Relaxed crystal structures

Zr3Ni3Zn3H2 (P-62m), relaxed in r2SCAN:
{"group": "P-62m", "cell": {"a": 6.859, "c": 3.512}, "sites": [["Zr", "3f", 0.4006, 0, 0], ["Ni", "1a", 0, 0, 0], ["Ni", "2d", "1/3", "2/3", 0.5], ["Zn", "3g", 0.7448, 0, 0.5], ["H", "2c", "1/3", "2/3", 0]]}

ZrNiGa (P-62m), relaxed in r2SCAN:
{"group": "P-62m", "cell": {"a": 6.851, "c": 3.442}, "sites": [["Zr", "3f", 0.4032, 0, 0], ["Ni", "1a", 0, 0, 0], ["Ni", "2d", "1/3", "2/3", 0.5], ["Ga", "3g", 0.7416, 0, 0.5]]}

ZrNi3Be2 (P-62m), relaxed in r2SCAN:
{"group": "P-62m", "cell": {"a": 7.924, "c": 3.859}, "sites": [["Zr", "1a", 0, 0, 0], ["Zr", "2d", "1/3", "2/3", 0.5], ["Ni", "6j", 0.3831, 0.2034, 0], ["Ni", "3g", 0.2919, 0, 0.5], ["Be", "3g", 0.7125, 0, 0.5], ["Be", "3f", 0.4869, 0, 0]]}

ZrNiSi (P-62m), relaxed in PBE:
{"group": "P-62m", "cell": {"a": 6.403, "c": 3.827}, "sites": [["Zr", "3g", 0.581, 0, 0.5], ["Ni", "3f", 0.2447, 0, 0], ["Si", "2c", "1/3", "2/3", 0], ["Si", "1b", 0, 0, 0.5]]}

Zr2FeNiSi2 (P-62m), relaxed in r2SCAN:
{"group": "P-62m", "cell": {"a": 6.434, "c": 7.647}, "sites": [["Zr", "6i", 0.5813, 0, 0.2513], ["Ni", "3f", 0.2478, 0, 0], ["Fe", "3g", 0.2324, 0, 0.5], ["Si", "2c", "1/3", "2/3", 0], ["Si", "2d", "1/3", "2/3", 0.5], ["Si", "2e", 0, 0, 0.2351]]}

Zr2FeNiSi2 (P-62m), no spin, relaxed in r2SCAN:
{"group": "P-62m", "cell": {"a": 6.359, "c": 7.597}, "sites": [["Zr", "6i", 0.5763, 0, 0.2557], ["Ni", "3f", 0.2385, 0, 0], ["Fe", "3g", 0.2414, 0, 0.5], ["Si", "2c", "1/3", "2/3", 0], ["Si", "2d", "1/3", "2/3", 0.5], ["Si", "2e", 0, 0, 0.2581]]}

ZrNi3B2 (P-62m), relaxed in PBE:
{"group": "P-62m", "cell": {"a": 6.595, "c": 3.429}, "sites": [["Zr", "2c", "1/3", "2/3", 0], ["Ni", "3f", 0.2095, 0, 0], ["Ni", "3g", 0.6879, 0, 0.5], ["B", "3g", 0.3757, 0, 0.5], ["B", "1b", 0, 0, 0.5]]}

Zr2WNiSi2 (P-62m), relaxed in r2SCAN:
{"group": "P-62m", "cell": {"a": 6.816, "c": 7.178}, "sites": [["Zr", "6i", 0.5938, 0, 0.2524], ["Ni", "3f", 0.2493, 0, 0], ["W", "3g", 0.2464, 0, 0.5], ["Si", "2c", "1/3", "2/3", 0], ["Si", "2d", "1/3", "2/3", 0.5], ["Si", "2e", 0, 0, 0.2268]]}

ZrNi2Be2Si (P-62m), relaxed in r2SCAN:
{"group": "P-62m", "cell": {"a": 8.153, "c": 3.739}, "sites": [["Zr", "1a", 0, 0, 0], ["Zr", "2d", "1/3", "2/3", 0.5], ["Ni", "6j", 0.3706, 0.1891, 0], ["Si", "3g", 0.2977, 0, 0.5], ["Be", "3g", 0.7035, 0, 0.5], ["Be", "3f", 0.5003, 0, 0]]}

ZrNi2Be3 (P6/mmm), relaxed in r2SCAN:
{"group": "P6/mmm", "cell": {"a": 7.973, "c": 3.711}, "sites": [["Zr", "1a", 0, 0, 0], ["Zr", "2d", "1/3", "2/3", 0.5], ["Ni", "6l", 0.1869, 0.3738, 0], ["Be", "3f", 0.5, 0, 0], ["Be", "6k", 0.2944, 0, 0.5]]}

ZrTaNi2Si2 (P-62m), relaxed in r2SCAN:
{"group": "P-62m", "cell": {"a": 6.246, "c": 7.495}, "sites": [["Zr", "3f", 0.5772, 0, 0], ["Ta", "3g", 0.5824, 0, 0.5], ["Ni", "6i", 0.2483, 0, 0.2581], ["Si", "4h", "1/3", "2/3", 0.2595], ["Si", "1a", 0, 0, 0], ["Si", "1b", 0, 0, 0.5]]}

ZrNiB4 (P-62m), relaxed in PBE:
{"group": "P-62m", "cell": {"a": 7.558, "c": 3.337}, "sites": [["Zr", "3f", 0.5506, 0, 0], ["Ni", "3f", 0.1955, 0, 0], ["B", "1b", 0, 0, 0.5], ["B", "2d", "1/3", "2/3", 0.5], ["B", "3g", 0.7811, 0, 0.5], ["B", "6k", 0.4054, 0.1479, 0.5]]}

ZrNbNi2Ga2 (P-62m), relaxed in r2SCAN:
{"group": "P-62m", "cell": {"a": 6.832, "c": 6.645}, "sites": [["Zr", "3f", 0.4005, 0, 0], ["Nb", "3g", 0.3849, 0, 0.5], ["Ga", "6i", 0.7338, 0, 0.2567], ["Ni", "4h", "1/3", "2/3", 0.293], ["Ni", "1a", 0, 0, 0], ["Ni", "1b", 0, 0, 0.5]]}

ZrMoNi2Ga2 (P-62m), relaxed in PBE:
{"group": "P-62m", "cell": {"a": 6.99, "c": 6.295}, "sites": [["Zr", "3f", 0.3932, 0, 0], ["Mo", "3g", 0.3761, 0, 0.5], ["Ga", "6i", 0.725, 0, 0.2623], ["Ni", "4h", "1/3", "2/3", 0.2983], ["Ni", "1a", 0, 0, 0], ["Ni", "1b", 0, 0, 0.5]]}

ZrTaNi2Be2 (P-62m), relaxed in r2SCAN:
{"group": "P-62m", "cell": {"a": 6.442, "c": 6.604}, "sites": [["Zr", "3f", 0.4092, 0, 0], ["Ta", "3g", 0.3968, 0, 0.5], ["Be", "6i", 0.7482, 0, 0.2635], ["Ni", "4h", "1/3", "2/3", 0.2754], ["Ni", "1a", 0, 0, 0], ["Ni", "1b", 0, 0, 0.5]]}

NbNiGa (Cmcm), relaxed in r2SCAN:
{"group": "Cmcm", "cell": {"a": 4.915, "b": 8.503, "c": 7.998}, "sites": [["Nb", "8f", 0, 0.3355, 0.0655], ["Ga", "4a", 0, 0, 0], ["Ga", "4c", 0, 0.815, 0.25], ["Ni", "8g", 0.2531, 0.0773, 0.25]]}
